Relaxed structures from a DFT study of dicobalt hexacarbonyl tert-butylacetylene adsorbed on α-cristobalite SiO2(101) with 4.9 Si-CH3 per nm²

They can include metastable forms and reference structures, such as a clean host or a free molecule. Learned potentials proposed many of the starting structures, and made any amorphous part.

A slab (C20Co2H42O62Si32), relaxed in r2SCAN+rVV10 with the first 40 atoms held:
158
Lattice="12.8567 0 0 -2.0524 12.6918 0 0 0 33" pbc="T T F"
H 7.08 2.814 5
H 3.353 5.987 5
H -0.375 9.16 5
H 8.755 12.333 5
H 1.73 0.184 5.474
H 10.859 3.357 5.474
H 7.132 6.53 5.474
H 3.405 9.703 5.474
O 5.86 1.102 6.332
O 2.133 4.275 6.332
O 11.262 7.448 6.332
O 7.535 10.621 6.332
Si 6.589 2.542 6.355
Si 2.862 5.715 6.355
Si -0.866 8.888 6.355
Si 8.264 12.061 6.355
Si 2.254 0.294 6.843
O 9.267 0.518 6.773
Si 11.383 3.467 6.843
O 5.539 3.691 6.773
Si 7.656 6.64 6.843
O 1.812 6.864 6.773
Si 3.929 9.813 6.843
O 10.941 10.037 6.773
O 0 2.816 6.898
O 9.129 5.989 6.898
O 5.402 9.162 6.898
O 1.675 12.335 6.898
Si 5.232 0.017 7.345
O 2.383 1.84 7.29
Si 1.505 3.19 7.345
O 11.512 5.013 7.29
Si 10.634 6.363 7.345
O 7.785 8.186 7.29
Si 6.907 9.536 7.345
O 4.058 11.358 7.29
O 7.806 2.577 7.414
O 4.078 5.75 7.414
O 0.351 8.923 7.414
O 9.48 12.096 7.414
Si 9.103 1.72 7.841
Si 5.376 4.892 7.841
Si 1.648 8.066 7.842
Si 10.777 11.238 7.84
O 10.408 2.672 7.865
O 6.68 5.846 7.865
O 2.954 9.017 7.866
O -0.774 12.19 7.865
O 5.274 0.638 8.841
O 1.558 3.799 8.842
O 10.675 6.979 8.842
O 6.955 10.155 8.84
O 8.892 1.122 9.322
O 5.164 4.292 9.321
O 1.433 7.477 9.327
O 10.558 10.635 9.318
Si 4.743 0.354 10.338
Si 1.022 3.53 10.339
Si 10.147 6.705 10.342
O 5.672 8.445 10.346
Si 6.422 9.874 10.336
O 1.944 11.614 10.337
O 0.259 2.11 10.372
O 9.401 5.275 10.369
O -0.005 4.708 10.743
O 11.006 0.588 10.823
Si 9.542 1.269 10.792
O 3.706 1.508 10.785
O 7.281 3.764 10.821
Si 5.816 4.44 10.79
O 3.549 6.942 10.817
Si 2.086 7.623 10.795
O 9.112 7.865 10.775
O -0.179 10.103 10.804
Si -1.643 10.786 10.784
O 5.382 11.032 10.764
O 9.694 2.818 11.234
O 5.963 5.991 11.226
O 2.233 9.17 11.25
O -1.484 12.338 11.212
Si 12.495 0.974 11.35
Si 5.042 7.326 11.335
Si 1.305 10.505 11.332
O 5.954 0.377 11.413
O 2.231 3.56 11.417
Si 8.769 4.151 11.352
O 11.366 6.742 11.409
O 7.63 9.906 11.412
O 8.571 0.513 11.836
O 4.848 3.685 11.837
Si -0.175 5.891 11.841
O 10.249 10.038 11.839
Si 3.548 2.715 11.865
O 1.123 6.868 11.851
Si 8.95 9.065 11.86
Si 5.223 12.229 11.852
C 12.422 1.524 13.109
C 8.682 4.726 13.103
C 4.962 7.912 13.081
C 1.205 11.126 13.063
H 0.452 11.915 13.122
H 7.865 5.442 13.212
H 4.151 8.636 13.19
H 11.565 2.184 13.255
H 0.46 2.064 13.419
H 9.599 5.215 13.436
H 5.882 8.395 13.409
H 2.148 11.54 13.419
C -0.345 5.222 13.546
C 3.383 2.11 13.596
H 11.721 4.476 13.624
C 8.78 8.438 13.582
C 5.067 11.59 13.571
H 2.56 1.409 13.729
H 7.966 7.722 13.69
H 0.899 10.33 13.745
H 4.245 10.882 13.68
H 12.299 0.663 13.771
H 8.481 3.884 13.769
H 0.594 4.747 13.843
H 4.76 7.075 13.754
H 4.302 1.605 13.902
H 9.703 7.939 13.884
H 5.99 11.078 13.855
H 3.225 2.952 14.275
H -0.564 6.023 14.254
H 8.602 9.261 14.278
H 4.908 12.411 14.273
H 1.832 8.374 14.555
H 3.059 5.748 15.221
C 1.855 8.47 15.631
O 2.682 12.302 15.998
O 11.146 7.362 16.131
O 5.646 8.967 16.108
O -0.523 11.564 16.113
H 0.708 5.489 16.188
C 3.462 5.793 16.235
H 4.369 6.4 16.219
C 2.775 11.208 16.317
C 4.556 9.171 16.389
C -0.104 10.555 16.446
H 3.739 4.783 16.544
C -0.811 7.987 16.461
C 2.069 7.753 16.743
Co 2.914 9.522 16.886
Co 0.537 8.973 16.975
C 1.165 5.491 17.178
C 2.424 6.37 17.21
H 1.433 4.464 17.433
H 0.427 5.842 17.902
C 2.991 6.383 18.628
C 3.188 9.675 18.639
H 3.929 6.94 18.67
C 0.308 8.895 18.741
H 3.187 5.362 18.96
H 2.29 6.84 19.328
O 3.359 9.777 19.764
O 0.16 8.818 19.871

A slab (C20Co2H42O62Si32), relaxed in r2SCAN+rVV10 with the first 40 atoms held:
158
Lattice="12.8567 0 0 -2.0524 12.6918 0 0 0 33" pbc="T T F"
H 7.08 2.814 5
H 3.353 5.987 5
H -0.375 9.16 5
H 8.755 12.333 5
H 1.73 0.184 5.474
H 10.859 3.357 5.474
H 7.132 6.53 5.474
H 3.405 9.703 5.474
O 5.86 1.102 6.332
O 2.133 4.275 6.332
O 11.262 7.448 6.332
O 7.535 10.621 6.332
Si 6.589 2.542 6.355
Si 2.862 5.715 6.355
Si -0.866 8.888 6.355
Si 8.264 12.061 6.355
Si 2.254 0.294 6.843
O 9.267 0.518 6.773
Si 11.383 3.467 6.843
O 5.539 3.691 6.773
Si 7.656 6.64 6.843
O 1.812 6.864 6.773
Si 3.929 9.813 6.843
O 10.941 10.037 6.773
O 0 2.816 6.898
O 9.129 5.989 6.898
O 5.402 9.162 6.898
O 1.675 12.335 6.898
Si 5.232 0.017 7.345
O 2.383 1.84 7.29
Si 1.505 3.19 7.345
O 11.512 5.013 7.29
Si 10.634 6.363 7.345
O 7.785 8.186 7.29
Si 6.907 9.536 7.345
O 4.058 11.358 7.29
O 7.806 2.577 7.414
O 4.078 5.75 7.414
O 0.351 8.923 7.414
O 9.48 12.096 7.414
Si 9.103 1.719 7.843
Si 5.376 4.892 7.841
Si 1.648 8.066 7.84
Si 10.777 11.239 7.841
O 10.408 2.672 7.865
O 6.68 5.846 7.865
O 2.954 9.017 7.866
O -0.774 12.19 7.865
O 5.276 0.642 8.838
O 1.557 3.799 8.843
O 10.674 6.977 8.843
O 6.951 10.153 8.841
O 8.892 1.123 9.324
O 5.165 4.291 9.321
O 1.429 7.471 9.322
O 10.558 10.638 9.319
Si 4.741 0.356 10.333
Si 1.019 3.527 10.338
Si 10.146 6.7 10.343
Si 6.422 9.874 10.339
O 1.939 11.618 10.327
O 0.258 2.105 10.366
O 9.401 5.27 10.365
O 5.674 8.445 10.355
O -0.008 4.703 10.746
O 11.002 0.587 10.829
Si 9.538 1.266 10.797
O 3.705 1.512 10.778
O 7.279 3.762 10.826
Si 5.814 4.439 10.791
O 3.549 6.938 10.805
Si 2.088 7.622 10.785
O 9.111 7.858 10.781
O -0.178 10.104 10.803
Si -1.642 10.785 10.785
O 5.382 11.03 10.771
O 9.69 2.815 11.24
O 5.963 5.991 11.227
O 2.239 9.172 11.23
O -1.488 12.336 11.22
Si 5.038 7.322 11.336
Si 1.309 10.505 11.323
O 5.95 0.378 11.409
Si 12.493 0.974 11.35
O 2.226 3.558 11.418
Si 8.768 4.15 11.354
O 11.364 6.734 11.413
O 7.635 9.907 11.411
O 8.566 0.51 11.84
O 4.843 3.687 11.838
Si -0.171 5.89 11.839
O 1.124 6.873 11.843
O 10.253 10.03 11.838
Si 3.545 2.713 11.862
Si 8.951 9.062 11.862
Si 5.216 12.229 11.856
C 12.423 1.541 13.104
C 8.687 4.735 13.102
C 4.942 7.897 13.085
C 1.23 11.122 13.057
H 11.599 2.246 13.23
H 7.869 5.451 13.21
H 4.116 8.603 13.198
H 0.399 11.822 13.162
H 0.483 2.038 13.422
H 9.603 5.229 13.428
H 5.851 8.398 13.421
H 2.14 11.643 13.354
C 3.379 2.099 13.59
C -0.306 5.239 13.554
C 8.78 8.444 13.587
C 5.032 11.592 13.576
H 2.583 1.364 13.706
H 11.713 4.557 13.697
H 7.956 7.74 13.703
H 4.22 10.869 13.66
H 12.247 0.693 13.771
H 8.491 3.898 13.775
H 0.613 4.701 13.802
H 4.756 7.052 13.752
H 1.062 10.303 13.759
H 4.312 1.629 13.909
H 9.697 7.932 13.886
H 5.955 11.099 13.89
H 3.177 2.93 14.271
H -0.415 6.065 14.258
H 8.618 9.274 14.278
H 4.833 12.411 14.271
H 1.614 8.168 14.519
H 2.95 5.622 15.191
C 1.622 8.271 15.595
O -0.896 11.196 15.906
O 2.326 12.171 16.014
O 5.384 8.963 16.117
H 0.626 5.219 16.199
C 3.359 5.689 16.201
H 4.233 6.343 16.176
O 10.94 6.953 16.221
C -0.441 10.23 16.311
C 2.429 11.071 16.305
C 4.28 9.111 16.378
H 3.692 4.695 16.509
C -1.035 7.632 16.487
C 1.865 7.572 16.713
Co 0.269 8.711 16.928
Co 2.618 9.382 16.857
C 1.096 5.263 17.182
C 2.302 6.214 17.185
H 1.428 4.257 17.447
H 0.348 5.58 17.911
C 2.887 6.271 18.596
H 3.795 6.875 18.62
C 2.877 9.548 18.611
C 0.039 8.694 18.693
H 3.138 5.265 18.935
H 2.171 6.698 19.301
O 3.046 9.658 19.735
O -0.11 8.658 19.826

A slab (C20Co2H42O62Si32), relaxed in r2SCAN+rVV10 with the first 40 atoms held:
158
Lattice="12.8567 0 0 -2.0524 12.6918 0 0 0 33" pbc="T T F"
H 7.08 2.814 5
H 3.353 5.987 5
H -0.375 9.16 5
H 8.755 12.333 5
H 1.73 0.184 5.474
H 10.859 3.357 5.474
H 7.132 6.53 5.474
H 3.405 9.703 5.474
O 5.86 1.102 6.332
O 2.133 4.275 6.332
O 11.262 7.448 6.332
O 7.535 10.621 6.332
Si 6.589 2.542 6.355
Si 2.862 5.715 6.355
Si -0.866 8.888 6.355
Si 8.264 12.061 6.355
Si 2.254 0.294 6.843
O 9.267 0.518 6.773
Si 11.383 3.467 6.843
O 5.539 3.691 6.773
Si 7.656 6.64 6.843
O 1.812 6.864 6.773
Si 3.929 9.813 6.843
O 10.941 10.037 6.773
O 0 2.816 6.898
O 9.129 5.989 6.898
O 5.402 9.162 6.898
O 1.675 12.335 6.898
Si 5.232 0.017 7.345
O 2.383 1.84 7.29
Si 1.505 3.19 7.345
O 11.512 5.013 7.29
Si 10.634 6.363 7.345
O 7.785 8.186 7.29
Si 6.907 9.536 7.345
O 4.058 11.358 7.29
O 7.806 2.577 7.414
O 4.078 5.75 7.414
O 0.351 8.923 7.414
O 9.48 12.096 7.414
Si 9.103 1.72 7.844
Si 5.374 4.892 7.84
Si 1.649 8.066 7.84
Si 10.778 11.239 7.841
O 10.409 2.671 7.866
O 6.681 5.844 7.866
O 2.954 9.019 7.865
O -0.774 12.192 7.865
O 5.275 0.633 8.841
O 1.552 3.805 8.841
O 10.675 6.987 8.84
O 6.961 10.147 8.841
O 8.889 1.134 9.332
O 5.15 4.289 9.316
O 1.438 7.468 9.321
O 10.565 10.639 9.321
Si 4.753 0.362 10.343
Si 1.034 3.529 10.343
O 9.427 5.255 10.341
Si 10.154 6.697 10.339
Si 6.431 9.874 10.34
O 0.294 2.095 10.369
O 5.674 8.45 10.368
O 1.952 11.625 10.374
O 11.012 0.602 10.812
Si 9.543 1.269 10.801
O 3.72 1.522 10.776
O 7.285 3.76 10.774
Si 5.819 4.438 10.776
O -0.01 4.683 10.774
O 3.56 6.934 10.81
Si 2.098 7.616 10.786
O 9.106 7.837 10.795
O -0.166 10.107 10.807
Si -1.635 10.777 10.788
O 5.398 11.043 10.751
O 5.978 5.989 11.207
O 2.249 9.166 11.227
O -1.491 12.326 11.236
Si 12.504 0.973 11.342
O 9.684 2.814 11.27
Si 8.762 4.154 11.327
Si 5.048 7.316 11.343
Si 1.318 10.494 11.349
O 5.976 0.399 11.404
O 2.249 3.571 11.412
O 11.372 6.733 11.406
O 7.643 9.903 11.413
O 4.868 3.688 11.841
O 1.132 6.86 11.834
O 10.262 10.013 11.833
Si 5.228 12.228 11.848
O 8.589 0.5 11.854
Si 3.563 2.722 11.862
Si -0.167 5.89 11.85
Si 8.955 9.052 11.867
C 12.401 1.553 13.09
H 11.735 2.417 13.141
C 8.608 4.776 13.054
H 7.928 5.63 13.065
C 4.965 7.862 13.103
C 1.216 11.06 13.102
H 4.133 8.556 13.235
H 0.376 11.75 13.214
H 5.874 8.365 13.434
H 2.116 11.576 13.437
H 0.507 1.849 13.508
H 9.551 5.095 13.502
C 5.022 11.554 13.547
C 3.392 2.093 13.583
C -0.322 5.272 13.576
C 8.792 8.46 13.602
H 4.211 10.826 13.593
H 11.981 0.762 13.717
H 2.608 1.342 13.676
H 8.17 4.003 13.69
H 11.674 4.619 13.722
H 7.961 7.771 13.749
H 0.576 4.71 13.843
H 4.793 7.003 13.756
H 1.041 10.21 13.765
H 4.331 1.634 13.9
H 9.707 7.948 13.908
H 5.939 11.052 13.864
H 3.168 2.907 14.276
H -0.41 6.113 14.268
H 8.649 9.309 14.275
H 4.805 12.35 14.261
H 9.9 2.68 14.605
H 7.694 12.462 15.165
C 9.848 2.708 15.683
O 6.258 1.564 15.904
H 12.083 0.45 16.035
O 7.44 5.778 16.065
O 0.664 3.13 16.154
C 7.396 12.277 16.199
C 7.128 2.185 16.314
O 10.623 6.479 16.322
H 6.32 12.436 16.279
C 7.837 4.76 16.398
H 7.599 11.231 16.439
C -0.402 3.333 16.515
C 10.71 5.377 16.615
C 9.952 1.922 16.764
Co 8.433 3.163 16.937
C 11.72 0.218 17.038
Co 10.825 3.657 17.067
C 10.215 0.5 17.166
H 9.857 11.853 17.236
H 12.29 0.809 17.757
C 9.77 0.227 18.601
H 8.691 0.351 18.705
C 8.093 3.104 18.687
C 11.068 3.613 18.833
H 7.97 11.895 18.883
H 10.262 0.903 19.302
O 7.883 3.068 19.808
O 11.229 3.567 19.962

A slab (C20Co2H42O62Si32), relaxed in r2SCAN+rVV10 with the first 40 atoms held:
158
Lattice="12.8567 0 0 -2.0524 12.6918 0 0 0 33" pbc="T T F"
H 7.08 2.814 5
H 3.353 5.987 5
H -0.375 9.16 5
H 8.755 12.333 5
H 1.73 0.184 5.474
H 10.859 3.357 5.474
H 7.132 6.53 5.474
H 3.405 9.703 5.474
O 5.86 1.102 6.332
O 2.133 4.275 6.332
O 11.262 7.448 6.332
O 7.535 10.621 6.332
Si 6.589 2.542 6.355
Si 2.862 5.715 6.355
Si -0.866 8.888 6.355
Si 8.264 12.061 6.355
Si 2.254 0.294 6.843
O 9.267 0.518 6.773
Si 11.383 3.467 6.843
O 5.539 3.691 6.773
Si 7.656 6.64 6.843
O 1.812 6.864 6.773
Si 3.929 9.813 6.843
O 10.941 10.037 6.773
O 0 2.816 6.898
O 9.129 5.989 6.898
O 5.402 9.162 6.898
O 1.675 12.335 6.898
Si 5.232 0.017 7.345
O 2.383 1.84 7.29
Si 1.505 3.19 7.345
O 11.512 5.013 7.29
Si 10.634 6.363 7.345
O 7.785 8.186 7.29
Si 6.907 9.536 7.345
O 4.058 11.358 7.29
O 7.806 2.577 7.414
O 4.078 5.75 7.414
O 0.351 8.923 7.414
O 9.48 12.096 7.414
Si 9.103 1.719 7.842
Si 5.375 4.893 7.84
Si 1.648 8.066 7.841
Si 10.778 11.239 7.841
O 10.408 2.672 7.865
O 6.681 5.845 7.866
O 2.954 9.017 7.865
O -0.774 12.192 7.865
O 5.281 0.629 8.842
O 1.548 3.804 8.842
O 10.685 6.985 8.838
O 6.951 10.15 8.843
O 8.894 1.119 9.322
O 5.156 4.298 9.321
O 1.433 7.467 9.323
O 10.569 10.64 9.322
Si 4.751 0.361 10.342
Si 1.022 3.535 10.343
O 9.399 5.279 10.343
Si 10.149 6.707 10.333
Si 6.42 9.881 10.342
O 0.273 2.107 10.377
O 5.658 8.458 10.362
O 1.941 11.629 10.371
O 11.01 0.594 10.822
Si 9.546 1.273 10.791
O 3.723 1.534 10.758
O 7.28 3.767 10.8
Si 5.819 4.45 10.784
O -0.012 4.699 10.768
O 3.547 6.931 10.817
Si 2.084 7.616 10.791
O 9.112 7.869 10.757
O -0.173 10.11 10.823
Si -1.637 10.79 10.791
O 5.391 11.048 10.771
O 9.698 2.827 11.217
O 5.97 6 11.225
O 2.243 9.167 11.226
O -1.484 12.34 11.229
Si 8.769 4.156 11.329
Si 5.035 7.327 11.339
O 5.961 0.394 11.418
Si 12.498 0.979 11.355
O 2.241 3.574 11.411
O 11.358 6.738 11.411
O 7.631 9.902 11.418
Si 1.315 10.498 11.351
O 8.577 0.527 11.842
Si 3.558 2.727 11.847
O 4.857 3.705 11.846
O 1.118 6.867 11.845
O 10.249 10.037 11.837
Si -0.182 5.894 11.857
Si 8.954 9.06 11.851
Si 5.229 12.243 11.862
C 12.415 1.544 13.109
C 8.674 4.735 13.075
C 4.949 7.895 13.092
C 1.235 11.066 13.105
H 11.596 2.256 13.23
H 7.857 5.453 13.184
H 4.124 8.601 13.211
H 0.412 11.774 13.224
H 0.476 2.033 13.439
H 9.588 5.221 13.415
H 5.861 8.392 13.422
H 2.15 11.561 13.431
C 3.406 2.094 13.567
C -0.363 5.252 13.572
C 8.799 8.407 13.565
C 5.059 11.606 13.581
H 2.602 1.37 13.693
H 8.475 3.89 13.738
H 11.663 4.553 13.671
H 7.986 7.687 13.661
H 4.255 10.877 13.678
H 12.221 0.698 13.772
H 4.762 7.047 13.756
H 9.728 7.906 13.848
H 1.047 10.22 13.77
H 4.341 1.61 13.859
H 0.549 4.728 13.867
H 5.989 11.122 13.889
H 3.23 2.922 14.256
H -0.523 6.07 14.279
H 8.623 9.218 14.275
H 4.866 12.426 14.276
H 5.595 4.873 14.524
H 2.652 5.324 15.099
O 8.027 2.102 15.612
C 5.602 4.919 15.603
H 3.674 7.523 15.905
O 6.509 8.611 16.022
C 2.451 5.051 16.138
C 7.21 2.677 16.166
H 2.455 3.964 16.221
O 9.466 5.25 16.258
C 6.572 7.516 16.345
H 1.45 5.403 16.397
C 8.378 5.497 16.502
C 4.851 5.213 16.672
O 3.758 1.608 16.826
C 4.587 2.396 16.843
Co 6.684 5.869 16.927
C 3.417 7.215 16.92
Co 5.884 3.562 16.974
C 3.485 5.689 17.077
H 2.401 7.555 17.133
H 4.096 7.711 17.616
C 3.177 5.315 18.527
C 6.123 3.39 18.723
H 3.155 4.232 18.657
C 6.69 6.252 18.668
H 2.203 5.714 18.817
H 3.928 5.726 19.205
O 6.284 3.274 19.849
O 6.681 6.53 19.775
